Relaxed structures: amorphous Ta59Y35Ti6 oxide

A learned potential made each cell by melting and quenching, and DFT then relaxed it at 0 K.

A cell of the glass, with its volume free (O68Ta19Ti2Y11), relaxed in r2SCAN+rVV10:
100
Lattice="11.0211 0 0 0 11.0211 0 0 0 11.0211" pbc="T T T"
O 8.526 4.454 0.139
Ta 9.159 2.704 0.238
O 5.535 6.683 0.17
O 7.38 1.858 0.315
O 6.584 9.272 0.306
Ta 3.145 0.762 0.412
O 0.233 2.814 0.424
Ta 4.96 8.506 0.899
O 9.818 0.892 1.026
O 5.369 3.612 1.137
O 3.561 9.807 1.224
O 9.527 6.986 1.277
Y 8.638 10.091 1.365
Ta 4.675 5.37 1.574
O 1.216 5.712 1.573
O 1.669 0.852 1.724
Ta 5.95 1.886 1.701
O 3.84 7.189 1.961
Y 1.779 8.357 2.023
O 4.159 1.403 2.219
O 9.547 3.225 2.156
O 6.678 0.096 2.334
Y 8.571 5.323 2.32
Ta 0.012 1.83 2.366
O 10.752 9.587 2.352
O 6.27 5.71 2.498
O 5.792 8.684 2.842
O 1.046 3.242 3.098
O 3.505 4.767 3.118
O 6.835 2.499 3.273
Ta 1.109 5.234 3.358
O 9.43 1.109 3.631
O 8.423 9.7 3.722
Y 2.86 0.681 3.789
O 1.665 7.025 3.807
O 10.381 5.6 3.87
O 0.666 0.622 3.971
O 2.615 9.474 4.023
Ta 6.523 10.116 3.956
Ta 10.356 10.209 4.087
O 7.961 6.422 4.326
Y 5.859 6.924 4.345
O 8.805 3.925 4.64
O 4.823 0.005 4.711
Ta 8.246 2.194 4.717
O 0.223 8.732 4.898
O 3.926 2.525 5.075
Ta 3.674 4.65 5.133
O 3.691 6.669 5.138
O 7.089 0.553 5.268
O 1.685 4.702 5.263
Ta 2.247 8.19 5.397
O 5.528 4.964 5.515
O 6.284 8.811 5.458
Ta 9.181 5.661 5.577
Ta 5.352 1.522 5.968
O 6.738 2.835 5.971
O 9.98 10.544 5.996
O 9.536 7.376 6.233
O 9.101 1.892 6.456
O 1.21 6.987 6.607
O 3.64 8.684 6.724
O 10.546 4.968 6.931
O 7.836 5.214 6.923
Ta 10.584 8.773 6.935
Ti 5.248 9.397 6.916
O 1.408 9.479 6.887
O 3.31 4.578 7.009
O 5.217 0.232 7.413
Ta 6.113 4.33 7.4
Ta 1.502 5.198 7.355
Ta 9.193 0.392 7.644
O 4.99 2.702 7.602
O 8.854 9.453 7.68
O 5.788 8.526 8.278
O 5.33 5.718 8.406
O 10.813 0.198 8.461
O 1.249 3.738 8.587
O 10.963 8.171 8.682
O 7.714 0.325 8.838
O 7.111 3.588 8.811
O 2.459 6.282 8.844
Y 9.111 4.829 8.865
Y 1.997 8.845 9.073
Y 6.117 1.635 9.284
O 9.669 2.563 9.417
Y 7.626 8.773 9.36
Y 0.835 1.757 9.495
O 8.649 6.897 9.483
Ti 4.209 6.443 9.66
O 10.871 5.674 9.96
O 2.251 10.917 9.982
O 3.89 8.225 10.186
Ta 10.239 7.417 10.615
O 9.368 9.194 10.637
O 2.687 2.411 10.691
Y 1.554 4.577 10.732
O 3.644 5.17 10.906
O 5.034 0.901 10.991
O 1.018 8.124 11.012

A cell of the glass, with its volume free (O68Ta19Ti2Y11), relaxed in r2SCAN+rVV10:
100
Lattice="10.9447 0 0 0 10.9447 0 0 0 10.9447" pbc="T T T"
O 3.688 6.996 0.124
O 10.466 8.375 0.056
Ta 4.973 0.64 0.21
O 8.139 4.385 0.293
O 10.819 3.892 0.609
O 1.845 9.544 0.692
O 7.935 7.397 0.94
Ta 9.105 9.003 0.992
Y 7.265 2.531 1.227
O 0.883 6.294 1.202
O 6.482 0.288 1.428
O 4.889 2.462 1.434
O 4.206 10.249 1.435
Y 10.671 1.68 1.517
O 3.379 4.747 1.627
O 5.949 6.043 1.604
Ta 4.113 6.448 1.917
O 9.766 10.583 1.905
Ta 0.328 4.989 2.33
Ta 2.286 9.929 2.41
O 8.974 2.34 2.718
O 1.361 0.658 2.81
O 9.475 5.104 2.824
O 3 7.853 2.775
O 9.204 8.254 2.823
O 1.009 3.202 2.887
O 5.972 8.455 2.864
Ta 5.619 10.243 2.997
O 6.861 3.831 3.176
Y 7.619 6.858 3.247
Y 4.625 3.372 3.322
O 0.992 9.073 3.627
O 3.705 10.513 3.646
O 4.483 5.644 3.767
O 7.513 10.612 3.782
O 1.156 5.914 3.88
O 5.643 1.371 3.984
Y 9.761 9.956 4.041
Ta 8.524 3.607 4.089
O 3.094 2.12 4.423
Ti 1.722 7.526 4.407
Ta 1.155 2.104 4.547
O 10.362 3.105 4.909
O 8.345 5.296 5.032
O 5.475 10.126 5.095
Ti 4.082 0.663 5.178
O 0.351 0.556 5.278
O 6.384 6.691 5.27
Ta 6.973 0.537 5.418
O 8.756 8.417 5.431
O 7.799 2.413 5.494
O 3.295 7.485 5.512
Ta 4.561 6.145 5.622
O 8.847 0.078 5.926
O 0.668 7.943 5.941
O 3.912 4.383 6.033
O 3.003 10.612 6.198
O 1.566 2.739 6.387
O 5.346 1.276 6.536
Ta 7.661 6.038 6.734
Y 9.829 2.103 6.823
O 1.578 5.417 6.916
Ta 8.354 9.218 7.046
O 9.58 6.241 7.057
Y 1.018 9.996 7.095
O 6.793 10.297 7.115
O 7.267 4.406 7.445
O 5.312 6.202 7.443
Ta 2.686 3.891 7.537
Ta 0.379 6.686 7.519
O 7.446 7.713 7.694
Y 4.597 9.946 7.69
O 0.095 0.895 8.206
Y 6.316 2.569 8.153
O 9.778 9.689 8.16
O 8.276 1.306 8.319
O 4.166 2.98 8.317
O 1.03 8.2 8.445
O 3.704 8.152 8.512
O 9.815 3.498 8.633
O 2.509 10.738 8.612
O 3.127 5.259 9.013
O 1.728 3.003 9.085
Ta 4.544 6.655 9.18
O 0.229 5.885 9.366
Ta 1.677 1.151 9.515
O 8.524 6.028 9.489
Ta 9.378 0.456 9.585
O 5.184 10.656 9.603
O 6.117 7.461 9.883
Ta 9.819 4.641 10.019
O 5.588 4.982 10.081
O 5.982 2.148 10.255
O 8.366 10.06 10.425
Y 1.51 7.668 10.537
O 0.269 0.567 10.625
Y 3.929 3.611 10.595
O 3.129 1.42 10.775
Ta 7.107 6.066 10.776
O 8.969 1.718 10.916

A cell of the glass, with its volume free (O68Ta19Ti2Y11), relaxed in r2SCAN+rVV10:
100
Lattice="10.9386 0 0 0 10.9386 0 0 0 10.9386" pbc="T T T"
O 8.805 3.793 0.018
O 4.911 7.139 0.013
O 5.016 4.089 0.099
O 0.131 7.501 0.135
O 0.077 0.186 0.178
O 3.7 1.329 0.213
O 2.586 5.461 0.251
Ta 6.925 3.788 0.578
O 7.726 8.671 0.576
O 3.806 9.361 0.738
Ta 9.28 10.085 0.695
O 8.149 0.525 0.802
Ta 5.848 8.732 0.804
O 1.482 3.35 1.012
O 7.043 5.601 1.196
O 5.803 10.664 1.306
Y 9.189 6.536 1.389
Ta 3.977 0.166 1.699
Ta 1.976 4.995 2.023
O 9.634 8.671 2.042
Y 0.666 1.584 2.148
O 6.837 2.869 2.133
O 1.906 7.04 2.106
O 2.13 10.772 2.18
O 9.944 0.054 2.424
O 5.74 7.996 2.5
O 0.088 5.348 2.621
O 4.119 1.911 2.751
O 9.909 2.782 2.826
O 3.873 4.953 2.756
Y 8.124 1.334 3.099
O 8.54 5.377 3.317
Y 6.242 5.829 3.366
O 1.957 3.592 3.468
Ti 1.001 7.533 3.634
O 7.635 10.028 3.618
O 4.211 10.441 3.664
Ta 9.511 9.605 3.843
Ta 3.82 3.312 3.87
Ta 9.962 4.251 4.023
O 0.618 9.43 3.972
O 10.063 7.544 4.054
O 1.404 1.102 4.242
O 2.726 8.367 4.201
Ta 2.311 10.373 4.172
O 5.639 3.85 4.47
O 7.387 7.462 4.502
Y 5.811 9.03 4.559
O 9.509 0.461 4.773
O 1.566 6.258 4.793
O 4.866 6.836 4.801
O 8.386 3.329 4.86
O 6.674 1.229 5.223
O 0.125 3.416 5.473
O 10.017 5.619 5.59
Ta 3.221 7.111 5.643
Ta 8.849 7.129 5.614
O 3.408 2.686 5.689
O 9.225 9.056 5.756
Ta 6.879 2.944 5.853
O 2.378 10.595 6.092
Y 1.072 1.642 6.355
Y 8.383 0.051 6.523
O 3.127 5.363 6.481
O 7.57 5.817 6.507
O 4.269 8.611 6.495
Y 0.813 5.122 6.832
O 1.884 8.034 6.81
O 6.716 9.451 6.842
O 5.654 3.81 7.055
O 10.402 0.302 7.387
Ta 3.788 3.672 7.356
O 7.857 2.171 7.464
O 9.199 7.39 7.639
O 1.834 3.372 7.844
Ta 2.616 9.553 7.782
Ta 5.481 8.846 8.138
O 4.357 10.542 8.097
O 9.183 4.491 8.253
Ta 7.903 6.017 8.356
O 1.841 0.395 8.548
O 6.163 7.031 8.574
O 4.131 2.374 8.689
O 0.65 6.317 8.672
O 3.88 5.05 8.881
O 3.601 8.295 8.934
O 1.029 9.09 9.039
Ta 0.085 0.035 9.18
Ta 8.643 2.936 9.206
O 10.121 1.855 9.339
Ta 10.49 7.628 9.308
O 6.864 4.796 9.464
O 9.582 9.618 9.63
Y 5.306 0.846 9.725
O 6.071 9.629 9.751
Ti 5.204 5.637 9.925
O 6.966 2.282 10.035
O 8.893 6.665 9.99
Y 2.901 3.39 10.294
Y 2.536 7.671 10.897

A cell of the glass, with its volume free (O67Ta18Ti2Y12), relaxed in r2SCAN+rVV10:
99
Lattice="10.9632 0 0 0 10.9632 0 0 0 10.9632" pbc="T T T"
O 1.125 1.555 0.018
O 8.521 1.607 0.064
O 6.852 7.359 0.143
O 9.805 8.486 0.269
O 3.696 1.666 0.352
Ti 7.453 3.107 0.448
O 1.094 6.848 0.556
O 1.622 4.303 0.665
Ta 4.086 10.806 0.695
O 6.14 0.046 0.776
O 2.297 10.176 0.79
Y 3.19 7.376 0.939
Ta 8.583 10.778 0.902
O 4.876 8.804 1.082
O 5.897 3.234 1.464
Ta 0.82 0.419 1.604
O 8.6 3.835 1.6
Ta 10.282 7.139 1.562
O 7.584 9.402 1.842
O 4.474 5.958 2.022
O 8.542 6.724 2.3
O 10.09 10.751 2.261
O 0.434 2.115 2.367
O 10.602 5.395 2.415
O 7.838 0.897 2.493
Y 6.418 7.428 2.522
O 4.375 0.05 2.627
O 3.385 3.337 2.728
Ta 5.067 4.296 2.736
O 10.896 8.193 2.895
Ta 6.299 10.74 2.896
O 2.701 7.966 3.011
O 1.733 0.049 3.248
Y 1.255 4.069 3.187
O 6.736 5.318 3.191
Ta 8.782 4.919 3.258
Y 9.575 1.696 3.646
O 7.816 3.265 3.947
O 6.404 9.27 4.022
Y 3.451 1.494 4.172
O 10.178 3.733 4.22
O 5.938 0.99 4.396
Y 0.602 9.439 4.488
O 5.127 3.521 4.565
O 5.042 7.289 4.665
Ta 3.201 7.38 4.67
O 2.229 5.729 4.782
O 1.811 2.739 4.926
O 9.088 5.966 4.926
O 10.433 0.234 5.043
Ta 6.655 2.61 5.302
O 2.392 8.797 5.645
O 8.473 1.601 5.736
O 9.611 8.972 5.875
Y 6.031 8.702 6.302
O 3.252 1.325 6.368
O 0.396 7.1 6.414
Ta 9.122 10.786 6.45
Y 9.592 3.637 6.499
O 7.345 3.994 6.502
Ta 9.32 7.014 6.501
O 0.686 4.326 6.588
O 7.362 10.358 6.637
Ti 1.606 5.821 6.695
O 7.489 7.193 6.808
Ta 1.931 2.674 6.854
O 5.895 2.125 7.047
O 3.443 6.774 6.993
O 4.417 9.831 7.22
O 0.239 1.939 7.309
O 3.063 4.27 7.333
O 9.351 5.524 7.705
Y 4.572 0.82 8.148
Y 2.905 8.635 8.084
O 9.801 10.788 8.239
O 8.637 2.673 8.357
Ta 6.862 3.336 8.389
O 5.797 5.164 8.373
O 9.38 7.968 8.474
Ta 3.962 5.55 8.57
O 2.697 2.045 8.749
O 1.559 6.067 8.721
O 6.269 8.34 8.775
O 1.014 9.143 9.095
Y 7.76 6.48 9.192
Y 10.334 1.739 9.437
O 6.015 2.16 9.548
O 0.666 3.595 9.472
Ta 10.205 9.28 9.506
O 3.793 7.143 9.652
O 4.521 10.151 9.874
O 3.643 4.351 9.989
O 7.49 4.336 10.061
Ta 0.62 5.375 10.238
O 7.987 9.935 10.167
Ta 2.448 2.871 10.483
Ta 6.275 9.04 10.471
O 9.838 5.857 10.563
O 10.363 10.857 10.82

A cell of the glass, with its volume free (O68Ta19Ti2Y11), relaxed in r2SCAN+rVV10:
100
Lattice="10.8375 0 0 0 10.8375 0 0 0 10.8375" pbc="T T T"
O 6.082 2.649 0.349
O 8.246 4.402 0.347
O 3.277 0.746 0.41
O 2.597 8.21 0.465
O 1.149 4.602 0.903
O 10.555 8.282 0.88
O 8.41 1.454 0.964
Ta 2.513 6.118 0.978
Y 9.974 10.655 1.009
Ta 2.396 9.943 1.105
O 7.382 9.676 1.169
Y 5.502 0.647 1.326
Y 2.233 2.715 1.359
Ta 7.802 3.062 1.549
O 0.181 1.62 1.773
O 4.085 9.779 2.102
O 3.274 4.797 2.223
O 6.397 4.66 2.434
O 7.358 7.391 2.458
O 1.158 9.875 2.459
O 4.055 2.083 2.614
O 1.672 6.969 2.603
Ta 10.813 7.915 2.66
O 4.391 7.233 2.84
O 6.583 2.209 2.915
O 9.171 3.476 2.897
O 9.398 9.463 2.96
O 9.84 6.442 3.115
Ti 7.478 9.106 3.092
Ti 5.086 3.362 3.318
Ta 6.019 6.315 3.337
O 6.076 10.419 3.345
Ta 10.621 2.199 3.539
O 1.664 2.632 3.481
O 9.056 0.976 3.821
Ta 4.46 9.144 3.862
Y 2.761 5.898 4.259
O 4.795 5.065 4.401
O 6.074 8.188 4.41
Y 9.111 5.087 4.632
O 0.162 8.623 4.628
O 0.502 0.704 4.748
Y 7.017 1.12 4.871
O 7.939 9.707 4.926
Ta 9.89 10.275 4.87
O 3.712 10.526 4.864
Y 2.88 1.705 4.992
O 5.096 2.593 5.028
O 10.711 3.576 4.995
O 7.03 5.929 4.974
O 3.392 7.979 5.096
O 2.663 4.028 5.463
O 7.758 3.293 5.714
O 0.903 5.948 5.803
O 9.136 6.885 5.956
Y 5.875 4.502 6.33
O 9.067 0.85 6.408
Y 7.143 7.933 6.438
Ta 1.133 3.874 6.547
Ta 0.014 7.543 6.455
O 9.775 9.349 6.621
O 5.404 9.51 6.722
O 1.833 2.152 6.982
O 4.896 7.03 6.973
O 1.653 8.64 6.999
Ta 3.578 8.597 6.995
O 6.597 1.207 7.095
Ta 8.483 2.589 7.418
O 10.104 3.463 7.399
O 6.989 6.216 8
O 3.611 10.329 8.101
Ta 9.459 10.605 8.143
Ta 5.593 0.03 8.156
O 4.642 4.629 8.171
O 1.589 4.712 8.198
O 10.5 7.398 8.249
O 7.462 9.611 8.2
O 0.421 10.8 8.27
O 7.26 3.658 8.435
O 3.262 7.627 8.637
O 4.682 1.745 8.725
O 8.818 1.39 8.895
Ta 4.907 6.498 8.949
Y 2.201 1.132 9.047
O 9.728 5.035 9.324
Y 1.145 8.356 9.458
Ta 7.897 5.509 9.613
O 5.78 8.046 9.641
Ta 5.111 3.381 9.688
Ta 0.612 4.522 9.816
O 9.221 9.75 9.916
O 0.923 2.666 10.02
O 6.035 10.63 10.026
O 6.045 5.188 10.169
O 1.303 6.327 10.237
Ta 7.377 9.03 10.183
O 8.111 7.253 10.319
O 3.479 3.438 10.436
O 3.9 6.12 10.579
O 1.132 10.393 10.563

A cell of the glass, with its volume free (O68Ta19Ti2Y11), relaxed in r2SCAN+rVV10:
100
Lattice="11.053 0 0 0 11.053 0 0 0 11.053" pbc="T T T"
O 7.362 8.354 0.115
O 7.417 10.932 0.082
Y 3.251 0.692 0.274
Ta 10.839 6.141 0.45
Y 7.429 6.092 0.525
Ta 0.624 9.297 0.565
O 2.575 9.178 0.703
Ta 8.566 9.653 0.715
O 4.983 10.131 0.948
O 5 1.761 1.02
O 10.172 8.084 1.103
O 5.934 4.659 1.226
O 1.524 6.404 1.183
Y 9.727 3.14 1.441
O 10.37 10.7 1.417
O 4.088 7.211 1.672
O 9.634 5.525 1.786
Ta 5.855 2.985 2.041
O 2.045 1.095 2.084
O 7.665 2.277 2.116
Ta 4.064 9.053 2.14
O 0.691 3.525 2.428
O 3.627 3.516 2.586
O 7.357 6.773 2.607
O 0.897 9.324 2.592
O 8.374 9.818 2.7
Y 2.924 5.628 2.818
Ta 2.058 2.527 3.23
O 5.584 8.816 3.251
Ta 10.189 10.207 3.295
O 3.114 9.943 3.565
O 9.696 0.887 3.816
O 5.896 2.576 3.938
Y 9.271 6.456 3.907
Ta 6.079 7.13 3.94
Y 7.426 0.892 4.04
O 4.971 5.608 4.01
O 10.446 8.432 4.228
O 8.519 4.375 4.343
O 2.566 7.327 4.358
O 3.352 1.646 4.609
Ta 1.365 8.94 4.561
O 2.51 4.351 4.687
O 11.045 5.586 4.802
O 0.855 2.5 4.9
O 0.549 10.641 4.874
O 5.672 10.924 4.854
O 7.459 7.02 5.173
Ta 3.939 0 5.304
Y 4.592 3.661 5.264
O 8.431 10.044 5.733
O 8.248 1.885 5.817
Ta 0.887 4.306 5.76
O 5.046 7.785 5.772
O 2.922 9.445 5.904
Y 10.419 1.206 6.039
Ta 8.301 3.781 6.057
Ta 3.233 7.486 6.289
O 1 8.128 6.334
O 10.263 3.481 6.496
O 6.449 4.127 6.47
O 4.203 5.74 6.825
O 1.882 5.968 6.774
O 8.509 5.557 6.976
O 4.062 0.611 7.051
Y 6.331 6.314 7.071
O 4.02 3.253 7.439
Ta 8.478 9.546 7.474
O 1.516 3.749 7.588
O 7.625 7.832 7.937
O 9.649 10.974 7.942
O 10.043 8.216 7.961
O 10.679 5.792 8.06
Ta 0.824 7.275 8.122
O 0.407 1.496 8.192
Ta 3.104 4.824 8.157
O 2.822 7.853 8.159
O 8.599 3.187 8.307
Ti 8.978 6.613 8.405
O 7.008 10.198 8.523
Ti 4.269 1.73 8.568
Y 10.819 3.583 8.859
O 7.014 5.543 9.176
O 5.875 2.414 9.261
O 1.725 5.824 9.304
Ta 7.225 3.674 9.419
Ta 10.685 0.479 9.544
O 4.597 0.026 9.6
O 4.168 5.298 9.599
O 2.985 2.132 9.694
O 5.038 8.282 9.863
O 0.808 7.969 10.101
Ta 5.929 9.872 10.11
O 9.323 6.435 10.226
O 9.858 9.82 10.279
O 10.08 1.892 10.531
Y 3.193 7.15 10.461
O 1.172 10.852 10.471
O 10.968 4.375 10.917
O 8.129 3.862 11.009
